Relaxed structures: Ra2SH2

In Ra2SH2, every Ra atom was replaced by Sr or Ba. Each began in the structure of Ra2SH2, and the atoms and the lattice relaxed within its symmetry.

Ra2SH2 (I4/mmm), relaxed in LAK (VASP):
{"group": "I4/mmm", "cell": {"a": 4.25, "c": 14.366}, "sites": [["H", "4d", 0, 0.5, 0.25], ["Ra", "4e", 0, 0, 0.3697], ["S", "2a", 0, 0, 0]]}

Sr2SH2 (I4/mmm), relaxed in PBEsol (VASP):
{"group": "I4/mmm", "cell": {"a": 3.808, "c": 12.64}, "sites": [["H", "4d", 0, 0.5, 0.25], ["S", "2a", 0, 0, 0], ["Sr", "4e", 0, 0, 0.3663]]}

Sr2SH2 (I4/mmm), relaxed in HSE06 (VASP):
{"group": "I4/mmm", "cell": {"a": 3.85, "c": 12.789}, "sites": [["H", "4d", 0, 0.5, 0.25], ["S", "2a", 0, 0, 0], ["Sr", "4e", 0, 0, 0.3656]]}

Ba2SH2 (I4/mmm), relaxed in r2SCAN (VASP):
{"group": "I4/mmm", "cell": {"a": 4.08, "c": 13.723}, "sites": [["Ba", "4e", 0, 0, 0.3697], ["H", "4d", 0, 0.5, 0.25], ["S", "2a", 0, 0, 0]]}

Ba2SH2 (I4/mmm), relaxed in PBEsol (VASP):
{"group": "I4/mmm", "cell": {"a": 4.01, "c": 13.536}, "sites": [["Ba", "4e", 0, 0, 0.3707], ["H", "4d", 0, 0.5, 0.25], ["S", "2a", 0, 0, 0]]}

Ba2SH2 (I4/mmm), relaxed in LAK (VASP):
{"group": "I4/mmm", "cell": {"a": 4.125, "c": 13.856}, "sites": [["Ba", "4e", 0, 0, 0.3694], ["H", "4d", 0, 0.5, 0.25], ["S", "2a", 0, 0, 0]]}

Ba2SH2 (I4/mmm), held on the lattice of Ra2SH2, relaxed in r2SCAN (VASP):
{"group": "I4/mmm", "cell": {"a": 4.205, "c": 14.256}, "sites": [["Ba", "4e", 0, 0, 0.3685], ["H", "4d", 0, 0.5, 0.25], ["S", "2a", 0, 0, 0]]}

Ba2SH2 (I4/mmm), held on the lattice of Ra2SH2, relaxed in PBEsol (VASP):
{"group": "I4/mmm", "cell": {"a": 4.128, "c": 14.056}, "sites": [["Ba", "4e", 0, 0, 0.3693], ["H", "4d", 0, 0.5, 0.25], ["S", "2a", 0, 0, 0]]}

Ba2SH2 (I4/mmm), held on the lattice of Ra2SH2, relaxed in HSE06 (VASP):
{"group": "I4/mmm", "cell": {"a": 4.187, "c": 14.232}, "sites": [["Ba", "4e", 0, 0, 0.3682], ["H", "4d", 0, 0.5, 0.25], ["S", "2a", 0, 0, 0]]}
